Relaxed structures from a DFT study of a recoiling O atom in SiO2; α-quartz structure, bonded to 2 Si, 180-atom cell at 0 K, 45° from pointing at a bonded neighbour, on a line that passes 1.2 Å from the Si atom 1.1 Å ahead

They can include metastable forms, forms that only their symmetry keeps from distorting, and reference structures, such as a clean host or a free molecule. Many lattices were held, and may come from another functional. Learned potentials proposed many of the starting structures, and made any amorphous part.

A supercell after a recoil (120 O and 60 Si atoms), relaxed in r2SCAN:
180
Lattice="2.4538 -12.7503 5.4025 12.269 4.2501 -5.4025 -4.9076 8.5002 10.8049" pbc="T T T"
O 10.489 4.819 -3.159
O 8.651 3.062 -2.574
Si 7.187 -0.012 -1.921
Si 12.051 0.002 -1.931
Si 9.599 4.218 -1.94
O 13.386 -3.251 -1.293
O 6.306 1.172 -1.282
O 8.668 5.352 -1.272
O 11.127 1.124 -1.24
O 8.156 -0.586 -0.775
O 10.584 3.636 -0.808
O 5.772 3.641 -0.711
Si 11.1 -6.171 -0.108
Si 8.58 -1.98 -0.075
Si 3.731 -1.946 -0.08
Si 6.257 2.246 -0.071
Si 11.125 2.284 -0.108
Si 8.669 6.467 -0.09
O 10.063 -1.758 0.533
O 10.156 6.671 0.506
O 12.544 -5.886 0.568
O 5.154 -1.658 0.602
O 7.693 2.548 0.59
O 2.759 2.516 0.708
O 10.126 -6.784 1.023
O 2.675 -2.554 0.962
O 12.487 -2.517 1.081
O 7.589 -2.409 1.106
O 5.234 1.69 1.052
O 10.159 1.838 1.11
O 7.691 5.997 1.111
Si 8.666 -6.577 1.691
Si 13.502 -6.526 1.701
Si 1.297 -2.256 1.728
Si 11.022 -2.271 1.722
Si 6.118 -2.215 1.801
Si 3.822 1.891 1.802
Si 8.699 2.048 1.755
Si 6.221 6.206 1.755
O 8.204 -8.03 2.251
O 0.707 -3.654 2.296
O 10.512 -3.67 2.338
O 8.18 0.644 2.338
O 5.669 -3.606 2.411
O 3.282 0.514 2.407
O 8.209 9.131 2.4
O 5.805 4.832 2.501
O 8.759 -5.533 2.92
O 1.338 -1.153 2.894
O 11.123 -1.159 2.892
O 6.264 -1.043 2.923
O 8.744 3.148 2.946
O 6.261 7.406 2.854
O 3.964 2.994 2.969
O 3.702 -5.234 3.068
Si 7.301 -8.623 3.46
Si 9.627 -4.317 3.531
Si 7.265 0.042 3.533
Si 7.207 8.534 3.526
Si 2.303 -8.434 3.572
O 3.769 -2.575 3.599
Si 2.337 -0.091 3.616
Si 4.837 4.179 3.613
Si 9.699 4.292 3.573
Si 4.696 -4.048 3.759
O 6.292 -7.558 4.057
O 1.361 1.147 4.091
O 6.258 9.712 4.118
O 8.691 -3.178 4.185
O 3.776 5.283 4.16
O 8.781 5.465 4.197
O 6.008 -5.065 4.258
O 6.436 1.23 4.254
O 0.732 -4.917 4.607
O 8.281 -0.595 4.618
O 3.174 7.753 4.557
O 10.624 -4.885 4.677
O 0.85 3.636 4.657
O 8.069 7.925 4.754
O 3.119 -0.604 4.894
O 5.721 3.667 4.867
O 3.315 -8.816 5.001
Si 6.264 -6.336 5.123
Si 1.133 -6.322 5.243
Si 3.798 -2.183 5.239
Si 8.712 -1.993 5.283
Si 1.351 2.221 5.29
Si 3.764 6.405 5.303
Si 6.206 10.787 5.337
Si 3.804 -10.477 5.401
O 4.384 -3.794 5.389
Si 8.663 6.558 5.387
Si 6.277 2.27 5.475
O 2.66 -6.324 5.779
O 10.19 -1.802 5.908
O 0.319 -1.693 5.89
O 5.199 -1.486 5.939
O 2.825 2.461 5.911
O 5.238 6.725 5.852
O 0.362 6.761 5.867
O 7.617 -6.178 6.006
O 7.637 11.071 5.99
Si 3.657 -7.481 6.225
O 5.142 -6.942 6.196
O 7.706 2.574 6.195
O 2.683 -11.006 6.405
O 7.7 -2.363 6.485
O 10.195 1.687 6.483
O 0.356 1.782 6.499
O 2.786 6.039 6.517
O 7.656 5.973 6.521
O 5.212 10.181 6.471
O 2.762 -2.411 6.557
O 5.251 1.699 6.588
Si 6.202 -2.078 7.003
Si 1.294 -2.207 7.085
Si 11.158 -2.239 7.122
Si -1.12 1.997 7.12
Si 3.749 1.951 7.14
Si 1.286 6.248 7.098
Si 6.174 6.232 7.098
Si 3.743 10.441 7.07
Si 8.784 1.931 7.214
O 3.278 -8.133 7.63
O 3.174 9.05 7.648
O 0.706 -3.622 7.659
O 5.811 -3.545 7.717
O 0.771 4.844 7.685
O 5.593 4.873 7.739
O 8.241 0.531 7.798
O -1.619 0.619 7.8
O 3.142 0.629 7.826
O 6.172 7.371 8.243
O 1.349 -9.736 8.337
O 1.242 -1.142 8.33
O 6.253 -1.113 8.328
O -1.116 3.145 8.268
O 3.768 3.092 8.296
O 1.298 7.352 8.282
O 9.048 2.929 8.487
Si 2.334 -8.582 8.893
Si -0.172 -4.245 8.855
Si 7.211 0.027 8.947
Si -0.158 4.289 8.898
Si 4.665 4.27 8.925
Si 5.089 -3.865 9.046
Si 2.175 0.014 8.957
O 1.45 -7.359 9.474
O -1.092 -3.099 9.529
O 3.791 -3.101 9.487
O 6.324 1.265 9.483
O -1.051 5.497 9.492
O 3.699 5.392 9.56
O 1.236 1.129 9.658
O 0.824 -4.865 9.984
O 3.147 -0.611 10.121
O 0.787 3.683 10.063
O 5.633 3.72 10.107
O -1.739 7.973 10.135
O -1.663 -0.584 10.168
O 8.062 -0.563 10.19
Si 1.335 -6.241 10.656
Si -1.111 -2.001 10.709
Si 3.72 -1.975 10.71
Si 1.251 2.309 10.78
O 5.255 -1.849 11.21
O 0.375 -1.787 11.321
O 2.759 2.469 11.349
O -2.185 2.592 11.483
O 0.36 -6.706 11.869
O 2.807 -2.623 11.857
O 0.273 1.926 12.003
Si 1.338 -2.36 12.486
Si -1.165 2.204 12.692
O 0.776 -3.738 13.093
O -1.634 0.737 13.313
O -1.133 -5.346 13.693
O 1.469 -1.321 13.702
Si -0.169 -4.207 14.318
O -1.005 -2.902 14.892
